Relaxed structures from a DFT study of the reaction Mg(C5H5)2(g) + H* → MgC5H5* + C5H6(g) (exchange with a surface group; the molecule's C atom bonds to the surface group's H atom, and the rest of the molecule stays on the surface) at a surface Ga atom on H-covered In0.25Ga0.75N(0001)

They can include metastable forms and reference structures, such as a clean host or a free molecule. Learned potentials proposed many of the starting structures, and made any amorphous part.

A slab (B3F9Ga36H18In12N48), relaxed in r2SCAN+rVV10 with the first 45 atoms held:
126
Lattice="11.3176 0 0 -5.6588 9.8013 0 0 0 30" pbc="T T F"
F 3.195 1.156 6
F 8.719 2.189 6
F -0.597 3.19 6
F -2.464 4.423 6
F 3.061 5.456 6
F 5.062 6.457 6
F 3.195 7.69 6
F -2.598 8.723 6
F -0.596 9.724 6
B 3.772 0 6.457
B -1.886 3.267 6.457
B 3.773 6.534 6.457
H 9.431 0 6.987
H 0.943 1.634 6.987
H 6.602 1.634 6.987
H 3.772 3.267 6.987
H 0.943 4.901 6.987
H 6.602 4.901 6.987
H -1.886 6.534 6.987
H -4.716 8.168 6.987
H 0.943 8.168 6.987
N 3.772 0 7.997
N 9.431 0 7.997
N 0.943 1.634 7.997
N 6.602 1.634 7.997
N -1.886 3.267 7.997
N 3.772 3.267 7.997
N 0.943 4.901 7.997
N 6.602 4.901 7.997
N -1.886 6.534 7.997
N 3.773 6.534 7.997
N -4.716 8.168 7.997
N 0.943 8.168 7.997
Ga 1.886 0 8.648
Ga 7.545 0 8.648
Ga -0.943 1.634 8.648
In 4.716 1.634 8.648
Ga 1.886 3.267 8.648
Ga 7.545 3.267 8.648
Ga -0.943 4.901 8.648
In 4.716 4.901 8.648
In -3.772 6.534 8.648
Ga 1.886 6.534 8.648
Ga -0.943 8.168 8.648
Ga 4.716 8.168 8.648
N 4.67 8.033 10.547
N 1.913 0.111 10.593
N -0.872 1.748 10.593
N 1.887 3.305 10.599
N 7.622 3.359 10.585
N -0.909 4.928 10.62
N 1.864 6.505 10.639
N -0.991 8.163 10.622
N 1.793 9.684 10.556
N 4.557 1.647 10.765
N 4.737 4.862 10.837
N -3.677 6.418 10.75
Ga 0.973 1.694 11.268
In 6.579 1.66 11.341
Ga -1.846 3.322 11.262
Ga 3.706 3.267 11.347
Ga 0.937 4.884 11.266
Ga 6.655 4.883 11.349
Ga -1.84 6.513 11.313
Ga 3.748 6.508 11.301
Ga 0.878 8.115 11.255
Ga -1.92 9.798 11.314
In 3.782 9.796 11.323
In -4.695 8.158 11.356
N 0.943 1.61 13.234
N 0.877 4.761 13.223
N 0.797 8.203 13.197
N 3.655 3.176 13.276
N 9.433 3.242 13.264
N 6.778 4.917 13.277
N -1.861 6.528 13.267
N 3.83 6.686 13.252
N -1.925 9.794 13.304
N 9.558 0.017 13.442
N 6.523 1.781 13.437
N -4.677 8.163 13.462
Ga 1.853 0.022 13.933
Ga -0.879 1.657 13.938
Ga 4.656 1.656 13.938
Ga -0.954 4.899 13.877
In 4.763 4.87 13.939
Ga -0.996 8.152 13.905
Ga 1.839 3.209 13.955
Ga 7.567 3.307 13.964
Ga -3.706 6.531 13.983
In 1.821 6.518 14.007
Ga 4.786 8.202 14.039
In 7.52 0.019 14.133
N -1.009 4.953 15.836
N 1.86 0.01 15.893
N 4.701 1.64 15.914
N -0.852 1.754 15.904
N 1.956 3.189 15.869
N 7.548 3.303 15.934
N 7.545 6.515 15.899
N -1.039 8.164 15.876
N 4.801 8.104 15.995
Ga 3.739 0.017 16.142
N 4.763 4.856 16.107
N 7.494 0.127 16.222
Ga -1.889 3.314 16.154
N 1.995 6.554 16.164
Ga 3.865 6.502 16.346
Ga 1.012 1.653 16.622
Ga -1.95 6.534 16.591
Ga -4.631 8.128 16.631
Ga 6.552 1.739 16.721
Ga 3.75 3.22 16.676
Ga 6.673 4.936 16.709
In 0.93 4.796 16.9
In 9.516 0.06 16.956
In 0.85 8.216 17.042
H -1.818 6.513 18.139
H 0.973 1.614 18.173
H 3.654 3.172 18.225
H -4.571 8.19 18.182
H 6.408 1.951 18.253
H 6.769 4.94 18.255
H 0.719 4.711 18.597
H 9.685 0.057 18.664
H 0.638 8.099 18.737

A slab (B3C10F9Ga36H28In12MgN48), relaxed in r2SCAN+rVV10 with the first 45 atoms held:
147
Lattice="11.3176 0 0 -5.6588 9.8013 0 0 0 30" pbc="T T F"
F 3.195 1.156 6
F 8.719 2.189 6
F -0.597 3.19 6
F -2.464 4.423 6
F 3.061 5.456 6
F 5.062 6.457 6
F 3.195 7.69 6
F -2.598 8.723 6
F -0.596 9.724 6
B 3.772 0 6.457
B -1.886 3.267 6.457
B 3.773 6.534 6.457
H 9.431 0 6.987
H 0.943 1.634 6.987
H 6.602 1.634 6.987
H 3.772 3.267 6.987
H 0.943 4.901 6.987
H 6.602 4.901 6.987
H -1.886 6.534 6.987
H -4.716 8.168 6.987
H 0.943 8.168 6.987
N 3.772 0 7.997
N 9.431 0 7.997
N 0.943 1.634 7.997
N 6.602 1.634 7.997
N -1.886 3.267 7.997
N 3.772 3.267 7.997
N 0.943 4.901 7.997
N 6.602 4.901 7.997
N -1.886 6.534 7.997
N 3.773 6.534 7.997
N -4.716 8.168 7.997
N 0.943 8.168 7.997
Ga 1.886 0 8.648
Ga 7.545 0 8.648
Ga -0.943 1.634 8.648
In 4.716 1.634 8.648
Ga 1.886 3.267 8.648
Ga 7.545 3.267 8.648
Ga -0.943 4.901 8.648
In 4.716 4.901 8.648
In -3.772 6.534 8.648
Ga 1.886 6.534 8.648
Ga -0.943 8.168 8.648
Ga 4.716 8.168 8.648
N 4.668 8.031 10.546
N 1.909 0.105 10.593
N -0.872 1.743 10.594
N 1.891 3.307 10.602
N 7.62 3.363 10.586
N -0.908 4.93 10.619
N 1.866 6.506 10.635
N -0.988 8.163 10.622
N 1.798 9.678 10.557
N 4.554 1.65 10.767
N 4.737 4.868 10.83
N -3.683 6.419 10.751
Ga 0.976 1.693 11.258
In 6.58 1.655 11.326
Ga -1.846 3.321 11.253
Ga 0.941 4.892 11.266
Ga -1.845 6.515 11.305
Ga 3.745 6.507 11.307
Ga 0.882 8.109 11.264
Ga -1.922 9.797 11.307
In 3.786 9.789 11.335
Ga 3.717 3.28 11.352
Ga 6.645 4.885 11.355
In -4.705 8.154 11.368
N 0.951 1.61 13.229
N 0.883 4.778 13.222
N 3.822 6.69 13.247
N 0.804 8.187 13.207
N 3.679 3.199 13.284
N 9.436 3.24 13.253
N 6.763 4.918 13.283
N -1.868 6.532 13.258
N -1.928 9.792 13.297
N 6.525 1.767 13.421
N 9.568 0.009 13.458
N -4.691 8.158 13.477
Ga 1.852 0.011 13.923
Ga -0.874 1.657 13.918
Ga 4.659 1.65 13.91
Ga 1.85 3.222 13.908
Ga 7.562 3.301 13.937
Ga -0.956 4.906 13.852
Ga -0.994 8.15 13.895
In 4.756 4.922 14.01
Ga -3.709 6.529 13.979
In 7.524 0.012 14.123
In 1.849 6.519 14.07
Ga 4.765 8.17 14.097
N 1.977 3.203 15.83
N -1.036 4.96 15.805
N 1.854 0.007 15.896
N 4.711 1.62 15.895
N -0.825 1.768 15.9
N 7.558 3.27 15.895
N 7.537 6.51 15.899
N -1.054 8.164 15.865
N 4.769 8.06 16.032
Ga -1.89 3.315 16.135
Ga 3.734 0.008 16.16
N 7.505 0.119 16.219
N 4.775 4.862 16.166
N 1.977 6.533 16.21
Ga 1.031 1.667 16.516
Ga 3.786 3.23 16.533
Ga -1.96 6.537 16.576
Ga -4.669 8.11 16.618
Ga 6.568 1.731 16.7
Ga 6.697 4.901 16.697
Ga 3.849 6.489 16.824
In 9.533 0.047 16.922
In 0.893 4.8 16.851
In 0.839 8.208 17.022
H 1.124 1.744 18.118
H 3.661 3.099 18.128
H -1.781 6.514 18.124
H 6.394 1.976 18.227
H 7.02 4.812 18.206
H -4.552 8.19 18.17
H 0.481 4.211 18.438
H 9.76 0.249 18.625
H 0.529 8.267 18.714
C 3.769 6.662 18.917
H 3.743 7.755 18.961
H -2.194 9.164 19.003
H 1.578 6.284 19.322
Mg 2.532 2.368 19.387
H 5.939 6.303 19.417
C 2.601 5.965 19.451
C 4.912 6 19.545
C 3.228 0.115 19.746
H -4.607 9.582 20.084
H 5.208 1.059 20.163
C 3.027 4.932 20.247
C 4.469 4.951 20.298
C 1.961 0.298 20.352
C 4.156 0.976 20.393
H 5.091 4.255 20.842
H 2.375 4.328 20.876
C 2.096 1.28 21.362
C 3.461 1.693 21.39
H 1.317 1.611 22.034
H 3.891 2.41 22.074

A slab (B3C10F9Ga36H28In12MgN48), relaxed in r2SCAN+rVV10 with the first 45 atoms held:
147
Lattice="11.3176 0 0 -5.6588 9.8013 0 0 0 30" pbc="T T F"
F 3.195 1.156 6
F 8.719 2.189 6
F -0.597 3.19 6
F -2.464 4.423 6
F 3.061 5.456 6
F 5.062 6.457 6
F 3.195 7.69 6
F -2.598 8.723 6
F -0.596 9.724 6
B 3.772 0 6.457
B -1.886 3.267 6.457
B 3.773 6.534 6.457
H 9.431 0 6.987
H 0.943 1.634 6.987
H 6.602 1.634 6.987
H 3.772 3.267 6.987
H 0.943 4.901 6.987
H 6.602 4.901 6.987
H -1.886 6.534 6.987
H -4.716 8.168 6.987
H 0.943 8.168 6.987
N 3.772 0 7.997
N 9.431 0 7.997
N 0.943 1.634 7.997
N 6.602 1.634 7.997
N -1.886 3.267 7.997
N 3.772 3.267 7.997
N 0.943 4.901 7.997
N 6.602 4.901 7.997
N -1.886 6.534 7.997
N 3.773 6.534 7.997
N -4.716 8.168 7.997
N 0.943 8.168 7.997
Ga 1.886 0 8.648
Ga 7.545 0 8.648
Ga -0.943 1.634 8.648
In 4.716 1.634 8.648
Ga 1.886 3.267 8.648
Ga 7.545 3.267 8.648
Ga -0.943 4.901 8.648
In 4.716 4.901 8.648
In -3.772 6.534 8.648
Ga 1.886 6.534 8.648
Ga -0.943 8.168 8.648
Ga 4.716 8.168 8.648
N 4.666 8.038 10.547
N 1.912 0.112 10.591
N -0.876 1.75 10.591
N 1.882 3.306 10.601
N 7.627 3.357 10.584
N -0.912 4.926 10.618
N 1.861 6.503 10.639
N -0.992 8.158 10.624
N 1.793 9.691 10.556
N 4.567 1.647 10.763
N 4.743 4.864 10.839
N -3.671 6.412 10.752
Ga 0.88 8.121 11.247
In 9.44 0.002 11.331
Ga 0.962 1.69 11.266
Ga -1.846 3.323 11.277
Ga 3.707 3.265 11.331
Ga 0.924 4.886 11.27
Ga -1.836 6.502 11.326
Ga 3.745 6.509 11.291
In -4.694 8.151 11.343
Ga -1.917 9.799 11.303
In 6.587 1.669 11.358
Ga 6.669 4.874 11.359
N 0.921 1.603 13.232
N 0.852 4.766 13.233
N 3.823 6.688 13.24
N 0.801 8.212 13.186
N 3.653 3.173 13.257
N 9.432 3.245 13.267
N 6.795 4.903 13.29
N -1.855 6.513 13.286
N -1.924 9.797 13.29
N -4.677 8.154 13.449
N 9.553 0.027 13.452
N 6.53 1.8 13.457
Ga 1.852 0.014 13.898
Ga 4.659 1.658 13.922
Ga 1.829 3.209 13.896
In 4.769 4.87 13.895
Ga -0.993 8.154 13.881
Ga -0.91 1.684 13.981
Ga 7.61 3.31 14.044
Ga -0.98 4.865 13.958
Ga -3.704 6.526 13.979
In 1.812 6.522 13.985
Ga 4.784 8.204 14.017
In 7.513 0.026 14.134
N 1.938 3.184 15.806
N -1.02 8.187 15.839
N 4.684 1.65 15.908
N -0.865 1.757 15.931
N -1.038 4.935 15.92
N 7.543 6.51 15.901
N -3.794 9.789 15.864
N 7.573 3.307 15.988
N 4.802 8.085 15.966
Ga 3.741 0.018 16.128
N 4.735 4.848 16.064
N 7.479 0.139 16.229
N 1.986 6.564 16.158
Ga 3.857 6.498 16.316
Ga 0.996 1.633 16.464
Ga 3.725 3.232 16.583
Ga -1.941 6.571 16.576
Ga -4.641 8.114 16.611
Ga 6.544 1.765 16.711
Ga -1.873 3.3 16.666
Ga 6.65 4.921 16.678
In 0.92 4.804 16.823
In 9.515 0.04 16.918
In 0.839 8.229 17.036
H 1.107 1.561 18.048
H 3.481 3.227 18.145
H -1.815 6.81 18.102
H 6.56 4.996 18.227
H -4.6 8.214 18.163
H 6.325 1.921 18.252
H 1.136 4.426 18.542
H 3.998 9.632 18.623
H 0.654 8.054 18.733
H 8.446 2.538 18.753
C 9.366 3.14 18.776
H -2.879 5.183 19.03
H 4.218 0.612 19.216
C -2.132 4.48 19.354
Mg 1.772 2.585 19.48
H -0.67 1.476 19.632
C -0.914 2.53 19.634
C 3.564 1.037 19.968
H -3.723 9.328 20.146
C -1.24 4.68 20.359
C 2.375 0.459 20.472
H 4.628 2.92 20.503
C -0.517 3.457 20.566
C 3.79 2.255 20.652
H -1.118 5.587 20.934
H 0.153 3.278 21.397
C 1.861 1.316 21.469
C 2.733 2.434 21.582
H 0.972 1.139 22.056
H 2.645 3.245 22.291

A slab (B3C10F9Ga36H28In12MgN48), relaxed in r2SCAN+rVV10 with the first 45 atoms held:
147
Lattice="11.3176 0 0 -5.6588 9.8013 0 0 0 30" pbc="T T F"
F 3.195 1.156 6
F 8.719 2.189 6
F -0.597 3.19 6
F -2.464 4.423 6
F 3.061 5.456 6
F 5.062 6.457 6
F 3.195 7.69 6
F -2.598 8.723 6
F -0.596 9.724 6
B 3.772 0 6.457
B -1.886 3.267 6.457
B 3.773 6.534 6.457
H 9.431 0 6.987
H 0.943 1.634 6.987
H 6.602 1.634 6.987
H 3.772 3.267 6.987
H 0.943 4.901 6.987
H 6.602 4.901 6.987
H -1.886 6.534 6.987
H -4.716 8.168 6.987
H 0.943 8.168 6.987
N 3.772 0 7.997
N 9.431 0 7.997
N 0.943 1.634 7.997
N 6.602 1.634 7.997
N -1.886 3.267 7.997
N 3.772 3.267 7.997
N 0.943 4.901 7.997
N 6.602 4.901 7.997
N -1.886 6.534 7.997
N 3.773 6.534 7.997
N -4.716 8.168 7.997
N 0.943 8.168 7.997
Ga 1.886 0 8.648
Ga 7.545 0 8.648
Ga -0.943 1.634 8.648
In 4.716 1.634 8.648
Ga 1.886 3.267 8.648
Ga 7.545 3.267 8.648
Ga -0.943 4.901 8.648
In 4.716 4.901 8.648
In -3.772 6.534 8.648
Ga 1.886 6.534 8.648
Ga -0.943 8.168 8.648
Ga 4.716 8.168 8.648
N 4.675 8.041 10.543
N 1.916 0.109 10.59
N -0.871 1.744 10.594
N 1.887 3.299 10.597
N 7.622 3.351 10.586
N -0.914 4.933 10.619
N 1.859 6.511 10.64
N -0.989 8.164 10.62
N 1.789 9.683 10.558
N 4.557 1.64 10.762
N 4.738 4.859 10.841
N -3.672 6.427 10.752
Ga 0.975 1.682 11.271
Ga -1.843 3.32 11.254
Ga 3.705 3.253 11.345
Ga 0.935 4.881 11.252
Ga 6.667 4.886 11.334
Ga -1.834 6.528 11.325
Ga 3.746 6.517 11.279
Ga 0.867 8.124 11.275
Ga -1.92 9.791 11.327
In 3.774 9.796 11.327
In 6.571 1.653 11.352
In -4.693 8.167 11.367
N 0.948 1.587 13.236
N 0.871 4.753 13.202
N 3.832 6.704 13.219
N 0.782 8.214 13.226
N 3.655 3.155 13.279
N 9.439 3.24 13.255
N 6.795 4.919 13.264
N -1.851 6.554 13.284
N -1.923 9.781 13.3
N 9.541 0.018 13.449
N 6.51 1.769 13.452
N -4.674 8.169 13.474
In 4.759 4.884 13.846
Ga -0.873 1.648 13.926
Ga 1.826 3.199 13.922
Ga 7.572 3.295 13.926
Ga -0.956 4.91 13.857
Ga 1.894 0.014 13.993
Ga 4.632 1.606 13.973
Ga -3.698 6.542 13.964
In 1.824 6.511 13.966
Ga -1.004 8.188 14.005
Ga 4.783 8.206 14.032
In 7.512 0.017 14.17
N 1.935 3.181 15.844
N -1.012 4.958 15.813
N 1.869 0.002 15.922
N 4.681 1.63 15.928
N -0.858 1.75 15.893
N 7.564 3.302 15.9
N 7.548 6.525 15.895
N 4.783 4.876 16.014
N 4.775 8.112 15.988
N -1.037 8.194 15.978
Ga -1.873 3.316 16.124
N 2.008 6.513 16.094
N 7.471 0.164 16.285
Ga 3.861 6.502 16.356
Ga 3.755 3.246 16.471
Ga 3.712 0.041 16.649
Ga 1.004 1.631 16.603
Ga 6.678 4.933 16.555
Ga -1.936 6.54 16.587
Ga -4.655 8.146 16.605
Ga 6.511 1.78 16.666
In 0.925 4.808 16.859
In 9.514 0.071 16.967
In 0.889 8.186 17.072
H 3.699 3.402 18.055
H 6.676 4.76 18.141
H -1.9 6.367 18.139
H 0.934 1.661 18.157
H 6.3 2.257 18.192
H -4.66 8.104 18.165
H 0.643 4.608 18.541
H 1.403 7.681 18.646
H 9.722 0.085 18.674
H -3.14 9.361 18.746
C 3.501 0.041 18.752
H 4.291 7.102 18.961
H -0.891 8.005 19.017
Mg 5.148 3.904 19.134
C -1.02 9.054 19.228
C 3.584 1.284 19.516
H 2.813 2.04 19.526
C 4.439 6.247 19.613
H 2.394 5.376 19.796
C 5.398 0.009 20.076
C 3.43 5.377 20.099
H 6.59 6.448 20.156
C 4.724 1.26 20.281
C 5.645 5.947 20.294
H 0.666 9.508 20.542
H 5.03 2.006 21.006
C 4.007 4.532 21.066
C 5.388 4.883 21.189
H 3.487 3.78 21.641
H 6.091 4.464 21.895

A slab (B3C5F9Ga36H22In12MgN48), relaxed in r2SCAN+rVV10 with the first 45 atoms held:
136
Lattice="11.3176 0 0 -5.6588 9.8013 0 0 0 30" pbc="T T F"
F 3.195 1.156 6
F 8.719 2.189 6
F -0.597 3.19 6
F -2.464 4.423 6
F 3.061 5.456 6
F 5.062 6.457 6
F 3.195 7.69 6
F -2.598 8.723 6
F -0.596 9.724 6
B 3.772 0 6.457
B -1.886 3.267 6.457
B 3.773 6.534 6.457
H 9.431 0 6.987
H 0.943 1.634 6.987
H 6.602 1.634 6.987
H 3.772 3.267 6.987
H 0.943 4.901 6.987
H 6.602 4.901 6.987
H -1.886 6.534 6.987
H -4.716 8.168 6.987
H 0.943 8.168 6.987
N 3.772 0 7.997
N 9.431 0 7.997
N 0.943 1.634 7.997
N 6.602 1.634 7.997
N -1.886 3.267 7.997
N 3.772 3.267 7.997
N 0.943 4.901 7.997
N 6.602 4.901 7.997
N -1.886 6.534 7.997
N 3.773 6.534 7.997
N -4.716 8.168 7.997
N 0.943 8.168 7.997
Ga 1.886 0 8.648
Ga 7.545 0 8.648
Ga -0.943 1.634 8.648
In 4.716 1.634 8.648
Ga 1.886 3.267 8.648
Ga 7.545 3.267 8.648
Ga -0.943 4.901 8.648
In 4.716 4.901 8.648
In -3.772 6.534 8.648
Ga 1.886 6.534 8.648
Ga -0.943 8.168 8.648
Ga 4.716 8.168 8.648
N 4.671 8.031 10.549
N 1.912 0.11 10.591
N -0.873 1.747 10.594
N 1.887 3.305 10.598
N 7.622 3.362 10.586
N -0.911 4.93 10.619
N 1.867 6.508 10.64
N -0.991 8.162 10.622
N 1.793 9.683 10.556
N 4.558 1.646 10.762
N 4.738 4.863 10.833
N -3.678 6.419 10.752
Ga 0.973 1.691 11.265
In 6.579 1.661 11.338
Ga -1.847 3.323 11.26
Ga 3.71 3.267 11.344
Ga 0.937 4.887 11.259
Ga -1.842 6.515 11.315
Ga 3.751 6.503 11.306
Ga 0.876 8.116 11.259
Ga -1.92 9.798 11.314
In 3.781 9.795 11.323
Ga 6.65 4.884 11.354
In -4.694 8.159 11.361
N 0.944 1.604 13.231
N 0.876 4.769 13.213
N 0.792 8.204 13.204
N 3.661 3.172 13.268
N 9.437 3.244 13.264
N 6.769 4.918 13.283
N -1.864 6.532 13.273
N 3.835 6.675 13.26
N -1.926 9.792 13.298
N 9.558 0.014 13.444
N 6.527 1.781 13.432
N -4.675 8.164 13.47
Ga 1.864 0.021 13.939
Ga 4.656 1.65 13.944
Ga -0.877 1.656 13.928
Ga 1.843 3.214 13.931
Ga -0.951 4.904 13.873
Ga -1.003 8.161 13.917
Ga 7.567 3.309 13.957
In 4.758 4.852 13.975
Ga -3.71 6.529 13.985
In 1.823 6.519 14.003
Ga 4.785 8.197 14.04
In 7.518 0.021 14.132
N 1.953 3.203 15.83
N -1.007 4.958 15.836
N 1.862 0.013 15.907
N 4.72 1.632 15.9
N -0.854 1.754 15.905
N 7.553 3.308 15.926
N 7.543 6.515 15.904
N -1.049 8.169 15.891
N 4.796 8.101 15.998
Ga -1.889 3.32 16.146
Ga 3.744 0.032 16.217
N 7.5 0.128 16.226
N 4.759 4.843 16.152
N 1.995 6.559 16.165
Ga 3.865 6.494 16.356
Ga 1.015 1.676 16.552
Ga -1.951 6.535 16.591
Ga -4.637 8.126 16.626
Ga 6.55 1.748 16.702
Ga 6.674 4.933 16.719
Ga 3.729 3.198 16.812
In 9.516 0.057 16.95
In 0.94 4.795 16.874
In 0.847 8.217 17.034
H 1.048 1.709 18.138
H -1.818 6.504 18.142
H 6.456 1.982 18.237
H -4.594 8.172 18.18
H 6.81 4.935 18.264
H 0.728 4.643 18.58
H 9.744 0.094 18.657
H 0.668 8.082 18.736
H -2.047 8.801 18.996
Mg 3.054 2.132 19.104
C -2.164 9.662 19.645
H 5.593 0.559 19.958
H -4.356 9.646 20.063
C 4.546 0.637 20.206
C 2.278 0.261 20.262
C 3.983 1.529 21.14
C 2.573 1.296 21.177
H 4.524 2.242 21.743
H 1.864 1.789 21.827
